Relaxed structures: amorphous Si60Ca40 oxynitride with 48% N

A learned potential made each cell by melting and quenching, and DFT then relaxed it at 0 K.

A cell of the glass, with its volume free (Ca18N28O30Si27), relaxed in r2SCAN+rVV10:
103
Lattice="11.0379 0 0 0 11.0379 0 0 0 11.0379" pbc="T T T"
N 10.388 4.813 0.167
Ca 2.563 10.608 0.217
N 4.864 10.769 0.305
Si 7.906 9.804 0.49
Si 9.036 3.645 0.599
Ca 4.948 8.264 0.64
Ca 10.299 1.005 0.694
N 9.609 9.709 0.672
O 7.667 4.475 0.757
O 7.309 8.277 0.83
O 3.591 5.227 1.458
Si 0.058 5.197 1.648
O 1.222 6.374 1.619
O 1.266 1.005 1.665
Ca 2.574 3.103 1.739
N 7.358 10.889 1.686
O 9.273 2.686 1.904
Si 5.638 11.016 1.886
Ca 5.927 4.981 2.021
N 5.267 1.577 2.443
O 0.67 3.943 2.418
O 9.845 5.883 2.448
Si 2.72 6.246 2.377
N 3.146 7.825 2.514
O 2.783 10.313 2.569
N 5.334 9.617 2.896
Ca 0.685 8.516 3.019
Si 1.8 0.482 3.124
Ca 7.698 1.639 3.063
Ca 7.599 8.654 3.107
Si 3.763 9.148 3.331
O 2.732 1.763 3.646
N 7.49 6.093 3.65
O 2.503 5.36 3.783
Si 4.413 1.88 3.852
Si 9.166 6.257 3.923
Ca 10.312 3.241 4.049
O 4.925 6.166 4.063
N 9.608 7.889 4.218
N 0.883 10.773 4.27
N 4.68 3.548 4.385
Si 3.836 5.058 4.689
N 9.492 1.035 4.815
Si 6.377 6.395 4.876
O 4.701 0.841 5.023
O 3.567 9.225 4.957
N 7.478 2.836 5.051
O 9.803 5.269 5.059
Si 10.766 0.115 5.432
O 0.947 7.659 5.422
Ca 5.726 9.924 5.382
O 6.565 7.874 5.49
Si 6.021 3.442 5.572
Si 10.452 8.141 5.654
O 0.667 3.233 5.825
Si 8.42 1.711 5.969
N 6.136 5.137 6.147
O 10.209 9.716 6.1
Ca 2.933 0.25 6.325
Ca 0.924 5.35 6.251
N 3.38 5.468 6.279
Ca 2.844 7.939 6.622
N 7.489 0.441 6.791
N 0.529 0.812 6.937
N 5.505 2.531 6.933
Ca 8.454 4.846 7.019
Si 11.027 2.491 7.097
O 9.921 7.448 7.087
N 9.328 2.588 7.151
Si 4.763 5.439 7.213
Si 5.972 0.909 7.372
O 4.935 10.706 7.377
Ca 8.464 9.333 7.792
O 4.979 6.814 8.133
N 1.928 9.703 8.156
O 3.278 2.274 8.374
Si 0.726 10.895 8.386
Si 4.846 2.805 8.465
N 10.104 5.283 8.528
Si 10.639 6.84 8.524
N 0.641 3.189 8.588
N 4.896 4.495 8.737
N 1.291 7.001 8.653
Ca 8.517 1.235 8.906
O 7.383 5.968 8.958
N 5.844 1.499 9.137
N 10.253 10.495 9.068
Si 1.958 2.458 9.341
Si 5.843 5.9 9.313
Si 1.902 8.448 9.333
O 1.456 0.89 9.635
Si 10.444 4.007 9.574
O 9.819 7.863 9.613
N 7.339 10.303 9.925
Si 5.917 0.124 10.132
N 9.404 2.772 10.23
Ca 3.001 5.681 10.248
O 3.245 8.152 10.185
Si 10.366 9.318 10.289
O 2.415 3.329 10.604
O 0.928 9.029 10.616
O 5.44 6.224 10.824
Ca 8.405 6.476 10.926

A cell of the glass, with its volume free (Ca18N28O30Si27), relaxed in r2SCAN+rVV10:
103
Lattice="11.1058 0 0 0 11.1058 0 0 0 11.1058" pbc="T T T"
Ca 10.301 0.453 0.054
Si 6.502 9.867 0.057
N 6.065 0.371 0.416
N 4.71 3.844 0.385
Si 5.784 7.642 0.44
O 1.889 10.712 0.626
Si 2.989 3.692 0.877
N 7.05 8.579 1.102
N 8.295 2.37 1.211
O 10.723 9.577 1.24
Ca 9.251 7.887 1.396
Ca 3.947 0.301 1.491
Si 7.053 1.161 1.507
O 2.308 5.035 1.466
O 2.087 8.272 1.456
N 4.66 7.033 1.573
Si 1.186 9.724 1.705
N 3.314 2.572 2.121
Si 4.911 3.268 2.2
Si 3.506 8.098 2.313
O 10.466 1.501 2.378
Si 9.294 2.588 2.626
N 7.752 0.155 2.706
N 6.012 2.04 2.658
O 9.683 4.205 2.736
N 4.136 9.519 3.014
Si 4.898 6.253 3.097
Ca 1.393 1.707 3.222
N 5.059 4.609 3.199
N 1.221 10.342 3.248
Ca 6.786 9.193 3.335
Ca 9.878 10.496 3.395
O 8.959 8.492 3.496
Ca 2.421 4.904 3.746
Si 7.127 1.257 3.827
N 3.541 7.136 3.835
Ca 7.414 4.769 3.853
O 0.214 6.102 3.898
O 6.275 6.747 3.937
O 0.722 3.561 4.139
Si 10.642 4.648 4.101
N 8.386 2.417 4.151
Si 3.955 8.767 4.58
Si 1.309 10.337 4.912
O 6.466 0.617 5.115
Ca 10.149 7.62 5.074
N 9.562 4.623 5.401
N 5.427 8.701 5.443
N 1.419 0.877 5.483
O 10.961 9.831 5.52
O 3.282 3.122 5.632
Si 6.109 7.172 5.593
N 2.664 9.426 5.581
Si 8.589 3.235 5.738
O 7.794 7.184 5.897
Ca 5.418 2.349 6.058
N 7.039 3.917 6.131
Si 2.632 1.754 6.195
O 3.874 0.588 6.496
N 5.418 6.119 6.716
Ca 6.223 10.387 6.882
N 9.197 2.318 7.015
Si 3.173 10.242 6.987
Ca 10.791 0.418 7.179
Si 6.425 4.884 7.416
Si 8.211 7.225 7.49
O 9.906 7.244 7.588
Ca 9.963 4.607 7.729
O 6.499 1.384 7.805
O 2.473 2.225 7.8
Ca 3.196 4.502 7.841
O 8.563 11.038 7.861
O 4.186 9.489 7.954
O 1.938 10.727 8.033
Si 8.111 1.578 8.096
N 7.483 8.594 8.124
N 7.793 5.726 8.239
Ca 5.214 7.634 8.598
N 5.484 4.153 8.708
O 0.743 4.336 8.895
Si 8.457 9.733 8.858
Si 2.155 1.055 8.958
O 10.056 9.393 9.072
Si 10.405 7.759 9.187
N 0.585 1.43 9.436
O 0.875 7.678 9.458
N 8.308 2 9.679
O 3.689 5.828 9.749
O 3.46 0.778 9.839
Ca 5.532 1.924 9.77
Si 0.62 3.054 9.917
Si 7.945 5.972 9.979
Ca 2.854 9.491 10.012
Si 5.083 4.999 10.187
N 9.328 6.945 10.218
O 7.919 10.192 10.297
N 6.289 6.298 10.524
N 5.106 8.952 10.609
O 2.038 3.28 10.729
O 8.186 4.563 10.744
Ca 1.587 5.984 10.706
Si 8.768 3.062 10.828
O 10.434 3.261 10.912

A cell of the glass, with its volume free (Ca18N28O30Si27), relaxed in r2SCAN+rVV10:
103
Lattice="10.9925 0 0 0 10.9925 0 0 0 10.9925" pbc="T T T"
N 1.868 1.212 0.052
O 1.247 7.132 0.107
O 7.866 8.195 0.097
Ca 10.303 4.433 0.331
Ca 10.062 8.099 0.253
Ca 4.689 6.237 0.42
O 7.293 5.015 0.53
O 1.518 3.873 0.697
N 8.876 0.216 1.018
Si 3.225 0.725 0.963
O 3.342 8.293 1.053
Si 8.309 1.891 1.214
Si 2.054 7.329 1.536
Si 7.481 7.957 1.683
Ca 0.144 0.84 1.82
N 4.078 1.918 1.811
N 9.512 2.699 2.142
Si 6.808 5.177 2.082
N 6.782 9.47 2.115
O 2.367 10.785 2.088
O 2.967 6.155 2.223
N 6.269 6.772 2.179
N 7.015 1.381 2.311
N 9.028 7.527 2.335
Si 7.808 10.773 2.338
Ca 2.748 3.853 2.491
O 5.867 3.893 2.533
Si 5.476 2.146 2.649
N 10.726 5.137 2.627
O 1.103 7.983 2.634
Ca 4.876 8.537 2.908
Si 9.434 6.079 3.056
Si 10.468 3.576 3.225
O 8.033 5.091 3.187
O 0.876 2.616 3.423
O 8.668 10.4 3.723
Si 2.105 10.513 3.651
O 0.521 10.518 3.894
Ca 10.362 8.662 4.089
O 3.147 9.4 4.174
O 5.431 1.976 4.275
Ca 7.624 2.986 4.302
Ca 2.513 7.068 4.379
O 2.545 0.859 4.556
O 9.531 6.471 4.717
Si 1.696 2.263 4.878
N 9.949 3.789 4.932
O 4.909 7.39 4.904
O 2.837 3.371 5.001
Ca 7.057 6.455 5.04
O 8.957 1.308 5.318
Si 8.266 10.785 5.27
Ca 4.442 10.901 5.374
Si 10.387 5.361 5.667
N 6.709 10.511 5.687
N 1.03 5.694 5.861
Si 10 2.405 6.049
O 0.712 8.337 5.965
N 0.638 1.961 6.161
Ca 4.741 2.824 6.199
N 7.093 4.304 6.239
O 9.249 9.789 6.187
Si 4.793 7.575 6.538
Ca 0.581 10.57 6.529
Si 1.361 7.086 6.783
N 3.047 7.546 6.882
N 9.622 5.452 7.244
N 6.075 6.705 7.178
N 4.917 9.171 7.264
Si 6.199 10.412 7.322
O 2.603 10.461 7.365
N 9.298 2.784 7.515
Si 8.373 4.182 7.462
Si 6.1 5.041 7.491
O 5.255 0.776 7.551
N 4.607 4.386 7.719
Ca 0.992 3.834 7.787
Si 3.259 9.045 7.788
Si 9.011 9.603 7.871
O 9.231 7.989 8.203
N 0.808 6.861 8.408
N 7.459 10.018 8.416
Si 10.093 6.575 8.479
O 10.234 10.457 8.466
N 7.307 4.657 8.78
Ca 3.407 0.894 9.013
Ca 7.043 7.523 9.129
N 2.728 3.112 9.214
Si 3.872 4.363 9.217
Ca 9.468 1.415 9.373
N 2.786 8.639 9.412
Si 2.083 7.016 9.601
O 0.116 2.916 9.78
N 3.216 5.834 9.75
O 9.726 6.188 9.985
Si 6.894 3.928 10.292
O 5.21 4.112 10.352
O 5.299 8.284 10.401
Si 1.621 2.783 10.491
N 7.779 2.547 10.718
Si 3.901 9.08 10.661
Ca 6.648 10.286 10.755
N 4.226 10.696 10.967

A cell of the glass, with its volume free (Ca17N26O30Si26), relaxed in r2SCAN+rVV10:
99
Lattice="10.8506 0 0 0 10.8506 0 0 0 10.8506" pbc="T T T"
Ca 0.236 9.65 0.243
Si 2.596 0.728 0.289
Ca 6.066 1.682 0.336
O 8.521 9.272 0.266
Si 2.397 3.685 0.585
O 9.093 3.84 0.667
O 3.49 7.581 0.846
Si 7.819 4.775 0.921
N 6.341 7.805 1.001
O 3.971 0.854 1.24
N 0.873 4.09 1.216
O 1.349 0.532 1.308
Ca 10.337 2.035 1.359
Ca 4.651 9.483 1.412
Ca 4.614 5.551 1.476
O 0.96 7.656 1.549
N 6.503 4.032 1.581
O 8.286 6.113 1.816
Si 8.599 9.812 1.836
N 3.502 3.388 1.881
O 7.559 0.217 2.035
Si 2.484 7.807 2.086
O 10.073 10.286 2.163
Ca 10.568 5.831 2.322
Si 7.229 7.333 2.314
Si 3.957 1.929 2.626
O 8.3 8.536 2.839
O 2.827 9.152 2.887
N 5.723 1.869 3.004
Si 6.602 3.373 3.128
O 3.146 6.644 3.127
Si 6.601 0.452 3.421
Ca 1.265 10.735 3.408
O 5.656 10.027 3.522
O 8.195 3.086 3.618
Ca 1.533 3.318 3.635
O 6.293 6.962 3.563
N 3.037 1.491 3.935
O 10.43 1.834 3.866
O 5.998 4.24 4.337
N 1.007 5.672 4.328
O 9.294 6.21 4.44
Si 8.971 1.956 4.555
Si 2.475 6.349 4.577
N 7.752 0.685 4.687
Ca 4.937 8.429 4.768
Ca 9.688 8.611 4.869
Ca 7.228 5.818 5.253
O 3.671 5.498 5.439
Si 10.555 5.854 5.429
Ca 4.445 3.227 5.515
N 0.733 9.93 5.584
N 2.634 7.581 5.827
O 2.114 3.132 5.99
Ca 2.472 0.918 6.05
N 10.563 4.349 6.242
Si 7.389 0.989 6.407
N 8.916 2.073 6.376
N 10.606 7.116 6.506
Si 1.808 8.98 6.472
N 6.618 7.856 6.558
N 5.932 1.722 6.808
Si 3.23 6.32 6.861
Si 1.257 4.003 7.017
N 3.229 9.833 7.206
Si 9.735 3.298 7.263
N 7.686 10.464 7.333
Si 7.633 8.825 7.63
Ca 10.107 10.768 7.585
N 2.145 5.306 7.747
O 6.766 5.512 7.792
N 4.335 3.658 7.873
Si 6.002 7.004 7.953
Si 10.623 7.665 8.062
O 9.238 8.617 8.073
O 1.472 0.683 8.168
N 0.366 3.05 8.228
N 4.326 6.542 8.155
N 1.107 8.804 8.17
Si 5.386 2.443 8.255
O 8.858 4.119 8.378
Ca 5.271 10.33 8.406
Si 2.25 10.076 8.585
Si 3.564 4.79 8.773
Si 7.384 4.521 8.921
N 6.758 8.168 9.023
O 6.654 3.109 9.19
O 4.854 1.377 9.336
Si 0.916 1.798 9.275
O 10.765 6.832 9.446
O 10.484 0.994 9.898
Ca 2.241 7.136 9.947
Ca 10.588 4.698 10.043
N 2.651 10.141 10.202
N 2.171 2.214 10.347
O 7.478 5.396 10.264
N 3.131 4.903 10.383
Si 6.935 8.777 10.634
O 6.108 10.182 10.587

A cell of the glass, with its volume free (Ca18N28O30Si27), relaxed in r2SCAN+rVV10:
103
Lattice="11.0436 0 0 0 11.0436 0 0 0 11.0436" pbc="T T T"
N 10.411 1.894 0.066
O 4.425 5.944 0.098
O 9.154 10.479 0.116
N 2.91 0.833 0.4
N 10.415 4.647 0.433
Si 2.136 10.39 0.372
Si 10.481 0.271 0.609
Ca 3.276 7.726 0.729
O 1.366 6.444 0.869
Ca 7.162 10.378 0.949
Ca 3.061 4.114 1.006
Si 9.071 5.508 0.982
Si 4.396 1.023 1.132
Ca 6.434 6.55 1.186
Si 10.66 3.108 1.25
Ca 10.81 8.429 1.346
N 7.734 4.517 1.359
O 4.641 2.616 1.539
O 5.811 8.707 1.547
N 1.96 9.404 1.752
O 1.179 3.229 1.886
N 9.51 6.551 2.238
N 10.684 0.084 2.269
N 4.837 0.064 2.507
N 9.804 3.147 2.764
Si 8.204 3.719 2.816
Si 5.087 9.457 2.817
Ca 0.678 5.301 3.044
N 3.812 8.287 3.14
O 5.57 6.228 3.236
N 8.07 10.169 3.204
O 7.051 2.712 3.343
O 3.133 5.523 3.391
Si 2.26 8.989 3.363
Si 9.734 10.437 3.413
O 10.275 8.87 3.648
Ca 0.708 1.639 3.664
Ca 4.902 2.359 3.815
Si 8.925 6.397 3.797
Si 4.198 6.798 3.802
O 1.325 7.609 3.809
O 8.223 4.901 4.084
O 7.723 7.469 4.141
O 5.842 9.357 4.341
Si 7.496 9.083 4.401
Ca 7.759 1.073 4.6
Si 10.979 7.819 4.669
N 2.23 9.859 4.822
N 10.209 6.392 4.916
N 9.976 0.131 4.979
Si 3.219 4.953 5.022
Ca 6.325 5.444 5.241
O 4.521 4.013 5.259
N 1.72 4.312 5.312
O 3.062 1.808 5.513
N 3.964 6.527 5.535
Ca 4.103 10.908 5.859
N 8.068 9.418 5.968
O 6.157 1.664 6.082
N 0.364 2.215 6.05
Ca 10.184 4.279 6.055
O 11.019 8.839 6.069
Si 1.904 2.822 6.188
Si 9.61 9.979 6.218
Si 1.714 9.252 6.297
Si 10.165 1.217 6.41
N 8.803 2.209 6.622
O 1.989 7.661 6.797
O 6.915 4.001 7.147
O 6.834 6.559 7.106
Si 3.508 7.1 7.121
Si 7.245 2.335 7.183
Ca 4.554 2.586 7.431
N 10.083 10.921 7.542
N 2.099 10.149 7.643
N 2.374 3.101 7.796
O 4.27 8.447 7.815
Ca 7.03 8.643 7.91
Si 7.232 5.354 8.085
N 3.586 5.859 8.343
N 4.536 0.088 8.394
O 8.894 5.416 8.377
Si 3.467 9.829 8.588
O 9.142 8.109 8.661
N 6.745 1.87 8.761
Si 2.705 4.358 8.811
Ca 0.149 9.228 8.842
Si 5.894 0.466 9.316
Ca 8.848 0.732 9.321
Si 9.388 6.69 9.33
N 6.417 5.381 9.536
O 6.959 10.296 9.502
O 4.2 3.844 9.609
Si 4.772 5.452 9.613
O 11.011 6.615 9.671
Ca 1.406 1.768 9.764
N 1.674 4.396 10.095
O 3.05 9.386 10.171
N 0.624 10.497 10.678
Si 0.648 5.509 10.758
O 8.657 6.603 10.805
Ca 6.366 3.232 10.902
O 5.634 0.886 10.971

A cell of the glass, with its volume free (Ca18N28O30Si27), relaxed in r2SCAN+rVV10:
103
Lattice="11.166 0 0 0 11.166 0 0 0 11.166" pbc="T T T"
Si 2.196 2.484 0.041
N 1.224 3.997 0.413
O 7.932 10.099 0.413
O 6.704 1.088 0.624
Si 11.113 7.105 0.848
O 9.821 8.156 0.83
Si 2.272 8.949 0.82
Ca 7.249 7.498 0.888
Si 10.756 4.067 1.077
N 3.166 1.831 1.268
O 3.799 8.876 1.281
N 1.426 7.647 1.437
O 3.83 4.792 1.547
O 1.624 10.613 1.476
Ca 9.164 0.583 1.591
Ca 5.402 10.384 1.713
N 10.724 5.676 1.805
N 10.455 2.782 2.147
Ca 5.866 2.49 2.195
Si 2.444 0.75 2.329
N 6.241 5.003 2.493
Ca 1.874 5.403 2.504
O 8.209 6.714 2.668
O 6.128 8.575 2.825
Si 4.636 4.83 2.967
O 3.695 11.061 3.042
O 7.88 2.072 3.089
Si 9.714 6.126 3.082
O 9.277 10.083 3.165
Ca 3.859 7.983 3.332
Si 9.198 2.969 3.424
N 1.458 1.218 3.602
Si 0.314 2.455 3.637
N 8.956 4.635 3.636
Si 7.426 5.481 3.564
O 4.615 3.479 3.922
O 3.795 5.886 3.916
O 1.128 3.854 3.951
N 10.376 7.383 3.982
Si 9.571 8.869 4.207
Si 6.455 9.113 4.351
N 5.933 10.727 4.489
N 10.093 2.107 4.589
Si 4.225 10.794 4.608
Ca 8.446 0.419 4.835
Ca 2.811 2.819 5.047
N 8.018 8.672 5.006
N 7.211 5.836 5.203
N 3.361 9.395 5.166
O 10.528 9.709 5.374
Ca 1.482 10.868 5.444
O 3.714 0.851 5.531
N 5.638 8.078 5.538
Ca 5.064 5.399 5.94
Ca 10.918 6.372 5.923
Si 7.208 7.375 5.883
Si 4.215 8.576 6.441
O 10.521 4.295 6.538
O 7.529 1.441 6.627
Ca 8.422 3.634 6.733
Ca 5.503 0.609 6.986
Si 10.432 9.675 7.04
O 1.539 5.492 7.057
N 3.646 7.138 7.156
N 1.682 2.73 7.377
Si 0.644 4.081 7.448
O 9.31 10.832 7.378
N 10.308 8.05 7.525
O 0.694 10.294 7.544
N 7.44 7.323 7.578
O 4.566 9.683 7.649
O 3.773 4.363 7.689
O 6.543 4.646 7.819
Si 2.947 5.847 7.898
Si 8.286 0.883 7.988
O 4.085 1.649 8.268
Si 3.11 2.904 8.301
O 9.202 2.121 8.44
Si 8.98 7.554 8.443
Ca 0.048 1.262 8.575
Si 7.134 5.886 8.614
Ca 1.247 8.083 8.844
N 8.861 5.817 8.887
Ca 6.269 8.859 8.933
N 7.161 0.178 9.002
N 0.212 4.3 9.073
Ca 3.598 10.976 9.539
N 2.602 5.988 9.551
N 8.571 8.532 9.713
Si 10.062 5.13 9.807
O 6.297 6.41 9.939
O 3.066 3.263 9.956
Si 1.289 5.13 10.186
N 1.432 1.188 10.411
N 0.02 6.36 10.446
N 1.907 9.547 10.432
Ca 4.516 5.088 10.623
O 5.499 10.204 10.634
Si 6.866 11.139 10.622
Si 9.34 9.378 10.916
N 10.428 10.662 10.889
Si 0.925 10.859 11.009
O 9.59 4.176 11.068
